Relaxed structures: P63/mmc TaS2(0001) on P213 PdGa(111)

4 cells of TaS2(0001) on 1 of PdGa(111), with [1-210] along [10-1]; the film is strained by +4.1% and +4.1% in the plane and +0.0% along its normal. The learned potential PET-MAD placed the film on the substrate, for up to three pairs of terminations. DFT then relaxed up to 6 Å on each side of the interface, with the rest of the substrate held and the rest of the film rigid, and the same atoms of each slab alone.

The interface (20 Ga, 20 Pd, 16 S and 8 Ta atoms), relaxed in r2SCAN+rVV10:
64
Lattice="6.9147 0 0 -3.4573 5.9883 0 0 0 38.4" pbc="T T F"
Ga 0.003 0.005 7.023
Pd 3.46 1.996 7.657
Ga 1.125 2.624 8.235
Ga -1.747 3.712 8.229
Ga 0.629 5.651 8.239
Pd 5.955 1.43 9.05
Pd 1.714 0.127 9.051
Pd 2.709 4.447 9.05
Ga 3.459 1.998 10.067
Pd 0.004 3.993 10.282
Ga 0.645 1.604 11.025
Ga -2.389 4.626 11.021
Ga 1.744 5.748 11.026
Pd 2.737 0.408 11.91
Pd 5.195 2.171 11.91
Pd 2.439 3.418 11.908
Ga 0 3.992 12.803
Pd 0 0 13.09
Ga 4.543 0.627 13.852
Ga 1.729 1.74 13.852
Ga 4.1 3.621 13.852
Pd -0.744 2.426 14.697
Pd 1.729 4.131 14.697
Pd -0.984 5.42 14.697
Ga 3.455 5.987 15.627
Pd 3.451 1.994 15.851
Ga 1.082 2.622 16.663
Ga -1.735 3.731 16.661
Ga 0.64 5.617 16.666
Pd 1.709 0.145 17.527
Pd 5.918 1.407 17.529
Pd 2.73 4.421 17.53
Ga 3.447 1.99 18.35
Pd -0.005 3.991 18.622
Ga 0.63 1.655 19.547
Ga -2.346 4.605 19.544
Ga 1.704 5.708 19.548
Pd 2.772 0.395 20.184
Pd 5.168 2.202 20.185
Pd 2.406 3.377 20.19
S 3.438 5.987 22.437
S 3.379 0.003 22.502
S 5.188 2.947 22.501
S 1.744 3.044 22.511
Ta -0.021 1.924 24.006
Ta 3.448 1.991 24.045
Ta -1.816 5.011 24.004
Ta 1.757 5.053 24.007
S -1.724 2.999 25.479
S 1.695 3.013 25.466
S -0.035 5.965 25.478
S 3.44 5.985 25.543
S 1.714 1.019 28.491
S 5.171 1.019 28.491
S -0.015 4.013 28.491
S 3.443 4.013 28.491
Ta -0.014 2.014 29.993
Ta 3.443 2.014 29.993
Ta -1.743 5.008 29.993
Ta 1.714 5.008 29.993
S 1.71 1.012 31.512
S 5.168 1.012 31.512
S -0.018 4.006 31.512
S 3.439 4.006 31.512

The strained slab of P63/mmc TaS2(0001) alone (16 S and 8 Ta atoms), relaxed in r2SCAN+rVV10:
24
Lattice="6.9147 0 0 -3.4573 5.9883 0 0 0 22.4" pbc="T T F"
S 3.307 0.057 6.668
S 6.765 0.057 6.668
S 1.579 3.051 6.668
S 5.036 3.051 6.668
Ta -0.148 2.052 8.187
Ta 3.31 2.052 8.187
Ta -1.877 5.046 8.187
Ta 1.581 5.046 8.187
S 3.307 0.057 9.698
S 6.764 0.057 9.698
S 1.579 3.051 9.698
S 5.036 3.051 9.698
S 1.573 1.063 12.705
S 5.031 1.063 12.705
S -0.156 4.057 12.705
S 3.302 4.057 12.705
Ta -0.155 2.059 14.208
Ta 3.302 2.059 14.208
Ta -1.884 5.053 14.208
Ta 1.574 5.053 14.208
S 1.57 1.057 15.727
S 5.027 1.057 15.727
S -0.159 4.051 15.727
S 3.299 4.051 15.727

The interface (20 Ga, 20 Pd, 16 S and 8 Ta atoms), relaxed in r2SCAN+rVV10:
64
Lattice="6.9147 0 0 -3.4573 5.9883 0 0 0 38.4" pbc="T T F"
Pd 3.46 1.997 7.207
Ga 1.12 2.552 7.826
Ga -1.806 3.752 7.818
Ga 0.696 5.682 7.824
Pd 1.733 0.143 8.645
Pd 5.932 1.431 8.643
Pd 2.716 4.426 8.645
Ga 3.461 1.998 9.624
Pd 0.003 3.992 9.832
Ga 0.639 1.605 10.59
Ga -2.385 4.631 10.587
Ga 1.745 5.74 10.592
Pd 2.739 0.414 11.479
Pd 5.19 2.169 11.479
Pd 2.445 3.412 11.477
Ga 0 3.992 12.366
Pd 0 0 12.654
Ga 4.543 0.627 13.416
Ga 1.729 1.74 13.416
Ga 4.1 3.621 13.416
Pd -0.744 2.426 14.261
Pd 1.729 4.131 14.261
Pd -0.984 5.42 14.261
Ga 0 0 15.189
Pd 3.454 1.994 15.445
Ga 1.081 2.625 16.221
Ga -1.727 3.738 16.222
Ga 0.643 5.611 16.226
Pd 1.714 0.148 17.105
Pd 5.927 1.41 17.101
Pd 2.729 4.425 17.102
Ga 3.458 1.994 17.954
Pd -0.004 3.987 18.211
Ga 0.626 1.552 19.098
Ga -2.426 4.664 19.092
Ga 1.787 5.755 19.087
Pd 2.821 0.387 19.827
Pd 5.167 2.254 19.827
Pd 2.379 3.35 19.822
Ga -0.001 3.995 20.734
S 6.908 0.001 22.212
S 3.391 0.093 22.255
S 5.13 2.901 22.255
S 1.829 2.999 22.254
Ta -0.008 3.994 23.71
Ta 5.244 0.941 23.786
Ta 1.636 0.972 23.788
Ta 3.466 4.08 23.788
S 1.726 3.009 25.217
S 5.19 2.985 25.217
S -0.02 5.984 25.218
S 6.908 0.002 25.333
S -0.001 1.995 28.185
S 3.456 1.995 28.185
S -1.73 4.989 28.185
S 1.728 4.989 28.185
Ta 1.73 0.996 29.688
Ta 5.187 0.996 29.688
Ta 0.001 3.991 29.688
Ta 3.459 3.991 29.688
S 0.003 1.989 31.207
S 3.46 1.989 31.207
S -1.726 4.983 31.207
S 1.731 4.983 31.207

The interface (20 Ga, 20 Pd, 16 S and 8 Ta atoms), relaxed in r2SCAN+rVV10:
64
Lattice="6.9147 0 0 -3.4573 5.9883 0 0 0 38.4" pbc="T T F"
Ga 4.647 0.549 7.4
Ga 1.616 1.705 7.394
Ga 4.129 3.752 7.402
Pd -0.727 2.421 8.094
Pd 1.737 4.152 8.094
Pd -0.993 5.421 8.093
Ga 0.006 0.005 8.891
Pd 3.462 1.998 9.336
Ga 1.074 2.639 10.075
Ga -1.705 3.743 10.08
Ga 0.635 5.597 10.079
Pd 1.708 0.178 10.911
Pd 5.911 1.391 10.911
Pd 2.757 4.426 10.911
Ga 3.458 1.998 11.824
Pd 0.003 3.991 12.091
Ga 0.643 1.625 12.868
Ga -2.372 4.619 12.868
Ga 1.729 5.732 12.868
Pd 2.713 0.43 13.713
Pd 5.186 2.135 13.713
Pd 2.473 3.424 13.713
Ga 0 3.992 14.641
Pd 0 0 14.929
Ga 4.545 0.605 15.661
Ga 1.712 1.753 15.661
Ga 4.118 3.643 15.662
Pd -0.725 2.437 16.543
Pd 1.713 4.152 16.544
Pd -0.997 5.413 16.57
Ga 0.01 0.049 17.478
Pd 3.453 2.001 17.575
Ga 1.075 2.61 18.53
Ga -1.748 3.757 18.518
Ga 0.648 5.643 18.532
Pd 2.739 4.426 19.298
Pd 1.669 0.122 19.446
Pd 5.891 1.462 19.376
Ga 3.411 1.956 19.976
Pd 0.013 4.032 20.373
S -2.007 5.362 21.949
S -0.322 2.219 21.993
S 1.487 5.27 21.997
S 3.168 2.295 22.171
Ta -0.28 4.279 23.49
Ta 1.381 1.28 23.567
Ta 4.929 1.254 23.591
Ta 3.177 4.364 23.557
S -0.307 2.319 25.04
S 3.166 2.308 25.018
S -1.981 5.285 25.009
S 1.422 5.254 25.043
S 3.153 0.306 27.959
S 6.611 0.306 27.959
S 1.424 3.3 27.959
S 4.882 3.3 27.959
Ta 1.425 1.302 29.462
Ta 4.882 1.302 29.462
Ta -0.304 4.296 29.462
Ta 3.154 4.296 29.462
S 3.15 0.3 30.98
S 6.607 0.3 30.98
S 1.421 3.294 30.98
S 4.878 3.294 30.98
